Relaxed structures: F-43m InP(110) on Fm-3m LaP(100)

3 cells of InP(110) on 4 of LaP(100), with [001] along [001]; the film is strained by +2.8% and −3.1% in the plane and −0.4% along its normal. The learned potential PET-MAD placed the film on the substrate, for up to three pairs of terminations. DFT then relaxed up to 6 Å on each side of the interface, with the rest of the substrate held and the rest of the film rigid, and the same atoms of each slab alone.

The interface (33 In, 32 La and 65 P atoms), relaxed in r2SCAN+rVV10:
130
Lattice="4.2778 4.2778 0 -8.5556 8.5556 0 0 0 60.48" pbc="T T F"
P -0.001 0.009 7.922
P -4.279 4.287 7.922
P -0.001 4.287 7.922
P -4.279 8.565 7.922
La -2.137 2.151 7.974
La 2.141 2.151 7.974
La -6.415 6.429 7.974
La -2.137 6.429 7.974
La 0.003 0.008 10.917
P 2.133 2.144 10.885
La -4.275 4.286 10.917
La 0.003 4.286 10.917
P -2.145 6.421 10.885
P 2.133 6.421 10.885
La -4.275 8.564 10.917
P -2.145 10.699 10.885
P 0 0 13.897
La -2.139 2.139 13.897
La 2.139 2.139 13.897
P -4.278 4.278 13.897
P 0 4.278 13.897
La -6.417 6.417 13.897
La -2.139 6.417 13.897
P -4.278 8.556 13.897
La 0 0 16.922
P -2.139 2.139 16.922
P 2.139 2.139 16.922
La -4.278 4.278 16.922
La 0 4.278 16.922
P -6.417 6.417 16.922
P -2.139 6.417 16.922
La -4.278 8.556 16.922
P 0 0 19.947
La -2.139 2.139 19.947
La 2.139 2.139 19.947
P -4.278 4.278 19.947
P 0 4.278 19.947
La -6.417 6.417 19.947
La -2.139 6.417 19.947
P -4.278 8.556 19.947
La 0 0 22.972
P -2.139 2.139 22.972
P 2.139 2.139 22.972
La -4.278 4.278 22.972
La 0 4.278 22.972
P -6.417 6.417 22.972
P -2.139 6.417 22.972
La -4.278 8.556 22.972
La 2.111 2.113 25.932
La -2.12 6.437 25.94
La 2.125 6.415 25.949
La -2.141 10.682 25.948
P -4.262 4.295 26.023
P -0.031 4.298 26.02
P 4.25 4.252 26.014
P -4.26 8.526 26.021
P 2.005 2.009 28.796
La 4.191 4.19 28.873
La -4.267 4.292 28.887
La 0.039 4.15 28.963
La -4.406 8.598 28.964
P 2.095 6.455 29.063
P -2.102 10.655 29.057
P -2.133 6.427 29.313
P -1.398 7.175 31.281
In 1.225 6.579 31.532
In -1.99 9.799 31.53
P 1.275 4.08 31.691
P -4.49 9.862 31.679
In 3.659 3.687 32.255
In -2.468 6.113 33.476
P -2.242 3.57 33.604
P -5.01 6.347 33.603
In 0.249 3.207 33.8
In -5.375 8.84 33.789
P 0.683 0.709 33.907
In 1.009 6.817 35.738
P -1.517 7.07 35.687
In -1.77 9.598 35.736
P 1.342 4.291 35.818
P -4.296 9.927 35.815
In 3.828 3.857 35.873
P 0.649 0.682 37.851
In 0.311 3.196 37.852
P -2.203 3.534 37.851
In -2.541 6.048 37.852
P -5.055 6.386 37.851
In -5.393 8.9 37.852
In 3.876 3.91 39.925
P 1.362 4.247 39.925
In 1.024 6.761 39.925
P -1.49 7.099 39.925
In -1.828 9.613 39.925
P -4.342 9.951 39.925
P 0.649 0.682 41.998
In 0.311 3.196 41.998
P -2.203 3.534 41.998
In -2.541 6.048 41.998
P -5.055 6.386 41.998
In -5.393 8.9 41.998
In 3.876 3.91 44.071
P 1.362 4.247 44.071
In 1.024 6.761 44.071
P -1.49 7.099 44.071
In -1.828 9.613 44.071
P -4.342 9.951 44.071
P 0.649 0.682 46.144
In 0.311 3.196 46.144
P -2.203 3.534 46.144
In -2.541 6.048 46.144
P -5.055 6.386 46.144
In -5.393 8.9 46.144
In 3.863 3.891 48.178
P 1.342 4.221 48.24
In 1.011 6.743 48.178
P -1.51 7.073 48.24
In -1.841 9.595 48.178
P -4.362 9.925 48.24
P 0.651 0.67 50.263
P -2.2 3.522 50.263
P -5.052 6.374 50.263
In 0.31 3.181 50.371
In -2.542 6.032 50.371
In -5.394 8.884 50.371
In 3.584 3.605 51.892
In 0.732 6.457 51.892
In -2.12 9.309 51.892
P 1.25 4.122 52.574
P -1.602 6.974 52.574
P -4.454 9.826 52.574

The strained slab of F-43m InP(110) alone (33 In and 33 P atoms), relaxed in r2SCAN+rVV10:
66
Lattice="4.2778 4.2778 0 -8.5556 8.5556 0 0 0 34.56" pbc="T T F"
P 1.198 4.109 6.691
P -1.653 6.96 6.691
P -4.505 9.812 6.691
In 3.536 3.595 7.379
In 0.685 6.446 7.379
In -2.167 9.298 7.379
In 0.272 3.182 8.894
In -2.58 6.034 8.894
In -5.432 8.886 8.894
P 0.609 0.667 9.012
P -2.243 3.519 9.012
P -5.095 6.371 9.012
P 1.299 4.213 11.035
P -1.553 7.064 11.035
P -4.405 9.916 11.035
In 3.821 3.882 11.092
In 0.969 6.734 11.092
In -1.883 9.586 11.092
P 0.607 0.671 13.134
In 0.269 3.186 13.134
P -2.245 3.523 13.134
In -2.583 6.038 13.134
P -5.097 6.375 13.134
In -5.435 8.89 13.134
In 3.833 3.899 15.207
P 1.32 4.236 15.207
In 0.982 6.751 15.207
P -1.532 7.088 15.207
In -1.87 9.603 15.207
P -4.384 9.94 15.207
P 0.607 0.671 17.28
In 0.269 3.186 17.28
P -2.245 3.523 17.28
In -2.583 6.038 17.28
P -5.097 6.375 17.28
In -5.435 8.89 17.28
In 3.833 3.899 19.353
P 1.32 4.236 19.353
In 0.982 6.751 19.353
P -1.532 7.088 19.353
In -1.87 9.603 19.353
P -4.384 9.94 19.353
P 0.607 0.671 21.426
In 0.269 3.186 21.427
P -2.245 3.523 21.426
In -2.583 6.038 21.427
P -5.097 6.375 21.426
In -5.435 8.89 21.427
In 3.821 3.881 23.46
P 1.3 4.211 23.523
In 0.969 6.733 23.46
P -1.552 7.063 23.523
In -1.883 9.585 23.46
P -4.404 9.915 23.523
P 0.609 0.66 25.545
P -2.243 3.511 25.545
P -5.095 6.363 25.545
In 0.268 3.17 25.653
In -2.584 6.022 25.653
In -5.436 8.874 25.653
In 3.542 3.595 27.175
In 0.69 6.447 27.175
In -2.162 9.299 27.175
P 1.208 4.111 27.857
P -1.644 6.963 27.857
P -4.496 9.815 27.857
